Relaxed structures: amorphous Ta52Zn19Ti17Ge12 oxide

A learned potential made each cell by melting and quenching, and DFT then relaxed it at 0 K.

A cell of the glass, with its volume free (Ge4O66Ta16Ti6Zn6), relaxed in r2SCAN+rVV10:
98
Lattice="10.7956 0 0 0 10.7956 0 0 0 10.7956" pbc="T T T"
O 4.094 4.551 0.104
O 0.742 1.093 0.385
O 9.611 5.396 0.37
O 3.016 8.442 0.444
O 1.885 5.794 0.524
O 9.754 2.845 0.589
Zn 0.439 4.294 0.636
O 8.446 8.231 0.93
Ta 5.083 0.599 1.013
Ta 4.728 8.195 0.978
O 7.057 3.589 1.18
O 3.43 1.331 1.331
O 0.556 8.291 1.268
O 9.366 0.033 1.657
O 4.566 6.52 1.776
Ta 1.606 1.501 1.932
O 1.954 3.491 1.876
Ta 3.446 4.84 2.018
Ta 9.857 8.887 2.085
O 6.235 1.373 2.171
O 4.836 9.791 2.209
O 1.75 10.43 2.505
O 4.766 3.814 2.757
Ta 6.76 3.168 3.016
O 9.41 7.199 3.045
O 0.31 1.661 3.327
O 8.506 2.434 3.25
O 6.559 8.026 3.324
Ti 9.44 0.893 3.501
O 2.685 5.812 3.492
O 7.208 4.978 3.566
Zn 6.132 9.889 3.72
Ta 7.777 6.752 3.797
O 10.127 9.667 3.827
O 3.57 0.797 4.002
O 3.276 8.52 3.959
Ge 2.547 10.137 4.008
O 7.81 0.05 4.181
O 6.193 2.304 4.703
Ta 2.63 7.047 4.976
O 0.793 7.083 5.2
O 3.708 3.295 5.442
Ta 4.524 1.587 5.451
O 1.611 10.118 5.483
O 5.75 10.699 5.534
O 8.217 7.04 5.558
Zn 10.627 9.098 5.598
O 9.511 1.034 5.66
O 3.825 5.909 5.946
Ta 7.535 0.418 6.091
O 9.46 4.528 6.098
Zn 10.18 6.256 6.191
O 6.394 4.605 6.49
O 8.226 9.614 6.621
O 3.52 0.515 6.657
O 2.841 8.242 6.658
Ta 4.572 4.352 6.829
O 0.977 2.39 6.879
Ge 10.516 1.202 7.089
O 7.808 2.138 7.211
O 10.032 7.99 7.226
O 5.206 2.4 7.314
Ti 7.773 7.791 7.34
Ta 8.16 4.243 7.358
O 5.968 8.021 7.396
O 0.269 10.298 7.386
Ta 2.468 10.037 7.523
O 8.109 6.089 8.001
Zn 3.998 7.35 7.962
O 6.537 0.051 8.125
O 3.084 3.657 8.078
O 4.529 5.489 8.444
Ge 1.819 2.446 8.459
O 4.08 9.474 8.544
Ge 10.56 8.922 8.686
O 2.212 0.801 8.809
O 10.204 1.562 8.788
Ta 6.385 1.884 8.801
O 9.234 3.922 8.878
Ti 5.847 9.208 8.946
O 2.35 6.591 9.037
O 7.802 8.369 9.13
O 1.503 8.979 9.076
O 6.757 3.784 9.151
Ti 2.83 4.922 9.596
O 1.403 3.617 9.754
O 10.457 7.41 9.755
O 9.739 10.011 9.827
Zn 5.641 5.475 10.034
O 5.115 1.54 10.113
O 7.882 1.634 10.134
O 5.309 7.546 10.063
Ti 8.642 7.085 10.356
Ta 9.663 0.981 10.539
Ti 1.524 7.489 10.539
Ta 8.354 3.998 10.623
O 7.364 5.808 10.662
O 5.774 9.83 10.775

A cell of the glass, with its volume free (Ge4O69Ta18Ti5Zn6), relaxed in r2SCAN+rVV10:
102
Lattice="11.0549 0 0 0 11.0549 0 0 0 11.0549" pbc="T T T"
O 0.128 0.059 0.143
Zn 5.531 8.064 0.301
O 2.68 4.233 0.554
O 5.3 4.616 0.641
O 8.982 1.621 0.686
O 3.898 0.379 0.899
O 10.552 4.124 1.466
Ta 6.885 5.214 1.543
O 8.837 8.561 1.522
O 4.224 8.795 1.516
Ge 2.465 7.844 1.645
Ta 10.553 1.027 1.68
Ti 3.806 4.633 1.909
O 6.475 7.08 1.908
O 3.595 6.501 2.126
O 0.977 6.831 2.081
O 1.064 2.007 2.187
O 7.734 3.653 2.214
O 8.661 5.906 2.52
O 2.05 9.335 2.536
Ta 3.829 10.483 2.537
O 4.06 2.921 2.724
O 10.479 10.713 2.824
Ta 9.466 4.075 2.933
O 5.53 4.919 3.146
O 5.567 10.989 3.053
O 2.167 4.45 3.19
Zn 5.069 7.534 3.186
Ta 8.526 7.741 3.176
O 9.611 2.16 3.384
Ge 1.185 5.887 3.539
Ta 2.301 2.447 3.571
O 2.831 0.611 3.663
Zn 0.485 9.368 3.7
O 10.131 8.077 3.907
O 7.045 8.713 3.964
O 10.744 5.19 4.2
O 4.109 9.176 4.213
O 6.541 2.248 4.409
Ti 5.262 3.485 4.358
O 8.023 0.131 4.508
Ti 6.445 10.337 4.515
O 2.201 6.824 4.588
O 8.763 3.962 4.852
Ta 8.366 1.933 5.014
O 8.082 6.54 5.011
O 5.025 7.092 5.095
O 1.244 2.469 5.155
O 3.649 2.985 5.166
Ta 3.237 8.1 5.618
O 1.369 9.025 5.574
O 5.787 4.54 5.833
Ta 6.457 6.246 6.024
Ta 9.511 5.368 6.087
O 9.641 9.464 6.262
O 5.963 10.519 6.276
O 9.554 1.159 6.423
O 10.607 6.822 6.446
Ta 2.434 2.369 6.717
O 7.703 2.685 6.707
Ti 0.1 8.588 6.794
O 3.343 6.792 7.037
O 3.601 9.382 7.005
O 3.829 1.165 7.094
O 10.152 3.988 7.232
O 8.028 5.572 7.318
Ge 4.652 10.7 7.42
O 5.939 7.113 7.592
O 1.148 1.455 7.681
Ta 9.267 10.631 7.74
Ti 9.09 2.568 7.821
O 2.47 3.807 7.906
O 0.122 10.203 8.171
O 0.981 7.819 8.324
O 7.669 0.458 8.379
Ta 4.373 6.476 8.62
O 8.958 9.067 8.784
O 5.448 4.903 8.984
O 9.827 1.1 9.071
Zn 7.425 4.975 9.073
O 5.076 10.79 9.124
O 8.13 3.043 9.345
Ta 0.784 0.546 9.421
O 2.668 5.82 9.513
O 2.539 0.062 9.7
O 4.45 7.805 9.818
O 3.659 2.467 9.892
Ta 2.073 3.832 9.853
O 0.413 5 9.924
Ta 0.995 6.921 9.882
O 0.917 2.399 10.101
Ge 4.133 0.758 10.244
Ta 7.851 1.156 10.249
Zn 5.347 3.397 10.168
O 7.146 7.693 10.381
O 10.194 7.229 10.492
O 6.042 1.631 10.627
Ta 8.667 8.586 10.627
O 7.98 10.403 10.818
Zn 9.856 5.105 11.011
O 7.925 5.214 10.964
O 1.944 8.046 11.031

A cell of the glass, with its volume free (Ge4O66Ta16Ti6Zn6), relaxed in r2SCAN+rVV10:
98
Lattice="10.9037 0 0 0 10.9037 0 0 0 10.9037" pbc="T T T"
O 0.505 2.047 0.037
O 9.327 4.136 0.036
Ta 7.599 7.364 0.42
O 5.827 8.134 0.386
O 8.259 9.184 0.374
O 0.138 9.257 0.499
O 8.953 0.721 0.6
O 6.102 10.719 0.573
O 4.862 3.1 0.666
Ti 4.36 6.754 0.702
Zn 8.301 2.696 0.76
O 1.714 6.765 0.807
O 5.903 5.744 0.9
O 1.247 4.232 1.089
Ta 4.873 9.75 1.543
O 3.561 5.318 1.73
Ta 9.824 10.136 1.719
Ta 0.463 2.434 1.893
Ta 5.243 4.265 2.113
O 3.975 8.003 2.094
O 8.006 6.904 2.166
O 0.096 0.528 2.348
O 7.09 3.592 2.286
O 4.106 0.295 2.399
O 2.204 2.014 2.411
O 9.505 2.635 2.522
Ti 1.561 5.563 2.487
O 0.053 6.403 2.681
O 8.252 10.519 2.865
O 9.872 8.681 2.953
O 0.662 3.968 3.339
O 5.913 9.386 3.258
Ge 3.551 1.609 3.42
O 4.519 3.051 3.402
O 5.507 5.622 3.616
Ta 9.335 6.921 3.601
Zn 5.013 7.613 3.665
O 8.999 5.012 3.836
Ta 8.169 3.272 3.895
O 7.094 1.536 4.23
O 2.311 6.076 4.211
Ta 7.154 10.582 4.308
O 3.671 0.852 5.01
O 1.575 2.374 5.032
Ge 0.27 3.505 5.001
O 8.096 7.409 5.048
O 9.594 2.763 5.279
O 7.065 4.042 5.291
O 10.616 7.186 5.28
Ta 5.63 5.253 5.54
O 4.911 7.271 5.511
O 8.517 10.227 5.629
Ta 1.529 6.386 5.863
O 4.325 4.147 6.049
Ge 2.32 1.203 6.083
O 0.462 4.793 6.122
O 6.086 9.844 6.094
O 1.173 10.816 6.174
O 1.902 8.147 6.523
Ta 9.224 7.773 6.647
Ti 5.844 8.089 6.895
O 7.507 1.516 7.072
O 6.267 6.137 7.146
Zn 8.912 2.792 7.225
O 2.622 5.743 7.305
O 10.31 9.145 7.358
Ta 7.631 10.64 7.367
O 2.52 2.07 7.589
O 7.632 8.427 7.563
Ta 1.216 9.607 7.665
Zn 3.447 3.906 7.778
O 9.665 6.454 7.789
O 3.169 10.244 7.826
O 10.631 2.613 8.175
O 8.411 4.239 8.339
O 4.752 8.296 8.34
Zn 3.112 7.21 8.455
Zn 6.604 4.922 8.61
O 5.184 3.689 8.816
O 6.251 10.472 8.821
O 8.749 10.719 8.893
O 0.976 0.12 8.979
Ta 1.113 1.992 9.122
O 1.487 8.226 9.151
Ta 4.382 10.208 9.207
O 4.234 1.159 9.644
O 2.346 3.542 9.55
Ta 9.433 5.318 9.552
O 0.523 5.605 9.641
O 7.572 6.167 9.813
Ge 5.368 2.443 10.03
O 3.588 6.127 10.037
O 7.05 1.946 10.243
Ti 7.709 0 10.417
Ti 2.018 5.044 10.515
O 9.618 7.04 10.704
Ti 0.515 7.682 10.663
O 3.686 9.543 10.824

A cell of the glass, with its volume free (Ge4O70Ta18Ti5Zn7), relaxed in r2SCAN+rVV10:
104
Lattice="11.0735 0 0 0 11.0735 0 0 0 11.0735" pbc="T T T"
Ta 0.199 0.458 0.072
O 1.782 10.357 0.248
O 2.925 7.407 0.343
O 10.278 9.946 0.38
O 9.139 5.204 0.532
Zn 1.352 3.418 0.736
Ta 7.694 6.657 0.738
O 4.515 9.675 0.827
O 9.774 1.429 0.914
O 6.102 3.351 0.97
O 6.462 8.096 0.975
Ta 10.585 8.189 0.969
O 2.022 5.197 1.083
O 4.734 5.437 1.223
Ta 6.371 10.128 1.299
Ta 2.739 9.405 1.591
O 5.94 0.791 1.81
O 0.921 1.17 1.972
Ti 3.323 6.151 1.983
O 9.241 7.405 2.01
O 0.989 8.507 2.075
O 10.987 3.622 2.182
O 8.066 9.956 2.246
O 3.549 2.549 2.288
Ge 10.47 1.964 2.441
O 7.232 5.88 2.381
Ta 5.34 2.475 2.548
Zn 9.708 5.083 2.481
O 3.705 7.892 2.667
O 3.035 10.585 2.937
Zn 2.345 1.299 3.323
O 2.651 5.455 3.612
O 6.014 9.289 3.58
O 5.849 3.97 3.735
O 10.729 6.073 3.905
Ti 7.959 9.221 3.887
O 9.833 1.466 4.008
O 8.624 4.389 4.032
O 5.501 1.488 4.243
Ta 6.963 5.361 4.239
O 10.053 9.025 4.21
O 5.371 6.572 4.401
Ta 4.648 8.267 4.446
O 8.153 7.319 4.603
O 1.029 0.2 4.652
Ta 1.256 5.318 4.794
O 2.733 8.676 4.856
Ti 9.956 7.401 5.004
O 8.306 10.514 5.049
O 2.816 2.219 5.115
O 0.429 3.595 5.075
Zn 9.453 3.136 5.237
Ta 10.277 10.856 5.242
Ti 4.433 1.45 5.664
Ti 2.143 10.115 5.689
O 0.875 6.867 5.902
O 3.829 10.831 6.08
O 7.096 5.216 6.22
O 2.309 4.757 6.302
O 5.016 8.576 6.258
O 0.381 9.603 6.336
O 10.055 0.76 6.745
Ta 1.663 2.868 6.654
O 8.518 2.869 6.882
O 9.879 7.639 6.874
O 5.001 2.171 7.152
O 1.985 1.184 7.51
O 4.834 6.097 7.537
Ta 0.927 7.994 7.549
O 2.503 9.093 7.476
O 0.032 3.106 7.578
Zn 6.75 2.582 7.65
O 6.133 10.538 7.796
Ta 6.529 5.755 7.924
Ta 4.47 9.589 7.876
Zn 3.174 5.322 8.003
O 7.314 7.47 8.124
O 2.751 3.375 8.198
Ta 9.662 2.065 8.299
O 8.7 9.758 8.564
O 1.804 6.655 8.681
Ta 9.09 7.896 8.694
O 7.831 1.352 8.828
O 6.277 4.083 8.915
O 9.451 5.928 8.861
O 10.981 8.531 8.98
Ge 7.371 10.764 8.976
O 3.789 11.065 9.019
Ta 3.037 1.703 9.192
O 4.787 8.383 9.162
O 10.634 0.764 9.405
O 9.437 3.308 9.686
O 3.591 5.23 9.999
O 0.739 4.567 10.134
Ge 10.068 4.882 10.11
O 4.393 2.633 10.151
O 6.523 5.95 10.403
Ge 1.902 6.071 10.506
O 1.708 1.854 10.557
O 8.837 7.813 10.638
O 6.932 10.469 10.64
Ta 5.22 4.317 10.653
Zn 4.807 7.78 10.929
O 0.309 6.893 10.98

A cell of the glass, with its volume free (Ge4O66Ta16Ti6Zn6), relaxed in r2SCAN+rVV10:
98
Lattice="10.7719 0 0 0 10.7719 0 0 0 10.7719" pbc="T T T"
O 9.148 5.579 0.13
O 1.512 0.868 0.184
Ti 7.849 7.056 0.207
O 9.904 1.392 0.325
O 6.291 8.048 0.268
O 7.954 3.293 0.496
O 5.641 1.596 0.581
O 0.078 3.751 0.917
O 2.531 2.978 1.039
Ta 4.382 3.05 1.004
O 2.769 8.445 1.033
Ta 8.031 1.423 1.074
O 9.052 8.298 1.134
Ta 4.951 8.931 1.178
Ta 0.753 2.131 1.516
Ta 9.231 4.538 1.707
O 5.238 4.533 1.8
O 7.614 6.108 1.984
O 6.139 10.081 1.988
O 3.676 10.463 2.18
O 8.722 10.748 2.157
O 0.587 10.572 2.414
O 9.391 2.568 2.494
O 4.836 7.564 2.547
O 0.686 8.107 2.548
Ta 9.739 9.255 2.539
Ti 2.121 9.554 2.481
O 6.944 1.693 2.754
O 10.412 5.506 2.822
Ti 5.204 0.698 2.923
O 4.266 2.255 2.857
Ge 6.435 5.205 2.889
O 1.307 2.394 3.342
O 7.867 4.184 3.316
O 2.553 6.132 3.269
Ge 0.866 6.573 3.436
Ge 8.083 2.449 3.927
O 2.884 8.654 3.978
O 9.153 8.451 4.123
Ta 4.065 6.933 4.2
O 5.538 5.677 4.311
O 5.056 0.131 4.61
O 9.025 1.07 4.551
O 2.518 0.412 4.732
Ta 2.292 2.31 4.947
O 2.834 4.122 5.088
O 0.371 6.881 5.056
O 6.848 2.802 5.205
O 4.982 8.366 5.365
Ta 3.449 9.753 5.542
O 8.571 5.784 5.797
Ta 9.398 7.385 5.8
Zn 5.813 1.35 5.939
O 3.213 6.623 5.946
O 0.983 2.361 6.201
O 9.181 2.938 6.249
Ta 8.953 0.831 6.412
Zn 7.541 4.246 6.374
O 1.924 9.141 6.401
O 7.262 0.11 6.495
O 4.014 2.162 6.464
Ge 2.606 5.116 6.522
O 7.774 8.277 6.46
O 10.101 10.109 6.466
O 0.965 4.928 7.103
Ta 6.098 8.73 7.098
O 4.427 10.005 7.204
Ta 10.568 3.444 7.544
O 10.396 7.623 7.471
Ti 0.555 9.287 7.646
O 3.699 4.595 7.798
O 6.262 4.197 7.906
O 5.572 7.123 7.851
O 1.507 0.22 8.175
O 9.606 1.559 8.164
Ta 4.657 2.827 8.17
O 6.253 1.708 8.352
O 9.313 4.595 8.402
O 6.54 9.677 8.685
Zn 3.208 10.336 8.842
O 2.06 8.598 8.91
O 0.809 2.778 9.004
Ti 5.263 5.64 8.971
Zn 10.019 6.345 9.098
O 3.989 1.391 9.228
O 10.267 9.92 9.217
O 8.488 7.588 9.387
Ta 0.305 0.947 9.473
Zn 7.772 4.166 9.522
Zn 8.406 9.498 9.472
Ti 5.778 0.46 9.661
O 4.676 3.804 9.959
O 3.876 6.45 9.953
O 6.64 5.702 10.062
O 0.85 6.368 10.179
Ta 2.319 7.384 10.258
O 4.494 9.912 10.293
O 7.591 0.304 10.383

A cell of the glass, with its volume free (Ge4O69Ta18Ti5Zn6), relaxed in r2SCAN+rVV10:
102
Lattice="10.8316 0 0 0 10.8316 0 0 0 10.8316" pbc="T T T"
O 9.951 10.287 0.021
O 7.948 4.411 0.134
Ta 6.752 6.123 0.206
O 7.534 10.541 0.312
O 2.108 9.33 0.359
Ta 1.444 4.952 0.492
O 8.946 1.829 0.768
O 10.723 3.913 0.778
O 4.748 1.502 1.027
O 2.554 3.455 1.011
O 6.976 8.065 0.969
O 10.128 8.105 1.106
O 4.306 8.129 1.404
Ta 8.591 9.268 1.375
Zn 6.355 0.628 1.503
Ta 9.153 3.383 1.688
O 1.084 6.043 2.048
O 6.243 6.111 2.087
Zn 1.564 9.903 2.094
O 2.191 0.781 2.197
Ta 3.332 2.187 2.227
O 9.3 5.413 2.513
O 4.779 3.643 2.615
Ta 10.383 7.026 2.665
Ta 5.775 8.126 2.65
O 6.788 9.747 2.691
O 7.522 3.887 2.771
O 9.156 10.279 2.866
O 8.505 7.652 2.998
O 7.141 1.419 3.192
O 9.983 2.707 3.239
O 0.703 8.724 3.305
Ti 7.642 5.809 3.541
O 4.571 1.342 3.699
Ta 6.052 2.968 3.729
O 4.447 9.195 3.689
O 2.529 2.94 3.888
Ta 7.873 10.704 4.331
O 6.329 7.39 4.364
O 6.306 4.767 4.593
O 10.654 6.737 4.577
O 2.288 10.355 4.853
Ta 4.235 10.63 4.85
Ge 9.981 2.556 4.967
Ge 1.078 9.095 4.996
O 8.972 1.027 5.246
O 6.133 10.714 5.181
O 8.226 5.99 5.318
O 0.648 1.688 5.384
O 0.325 4.073 5.382
O 8.195 9.206 5.607
O 6.058 2.731 5.701
Ta 2.148 3.016 5.677
O 8.703 3.451 5.776
O 2.582 4.901 5.836
Ta 0.937 5.881 5.791
O 1.896 7.706 5.785
Ti 7.311 7.596 6.072
O 10.71 9.677 6.116
O 3.704 1.791 6.159
Ti 7.294 4.403 6.194
O 4.137 9.755 6.644
Zn 0.689 0.618 6.994
O 6.439 5.965 7.123
O 6.249 8.408 7.324
Ta 5.121 2.326 7.401
O 8.788 7.547 7.36
Zn 2.758 8.568 7.362
O 0.353 6.074 7.524
Ti 9.287 9.422 7.492
O 1.629 2.392 7.576
O 4.286 4.126 7.605
O 5.808 0.638 7.819
O 6.777 3.475 7.889
Ge 5.401 9.782 7.924
O 3.63 6.729 7.957
O 1.818 10.24 8.009
O 10.248 0.089 8.445
O 8.796 4.923 8.398
Ta 5.073 5.639 8.362
O 7.968 10.22 8.501
Zn 1.915 6.086 8.786
Ta 9.652 6.565 8.904
O 10.347 8.513 8.878
O 9.363 2.359 9.014
O 3.997 2.119 9.083
O 2 8.136 9.189
Ti 2.157 2.379 9.283
Ge 8.03 3.496 9.282
O 4.516 9.39 9.396
O 1.865 4.21 9.49
Ta 0.902 9.872 9.619
Ta 8.765 0.689 9.824
O 7.078 2.015 9.906
O 5.633 4.649 10.048
O 5.385 6.987 9.954
O 1.368 0.941 10.073
O 0.179 6.07 10.135
O 8.232 6.874 10.11
Zn 5.331 2.694 10.475
Ta 3.551 8.081 10.485
O 2.881 6.29 10.78
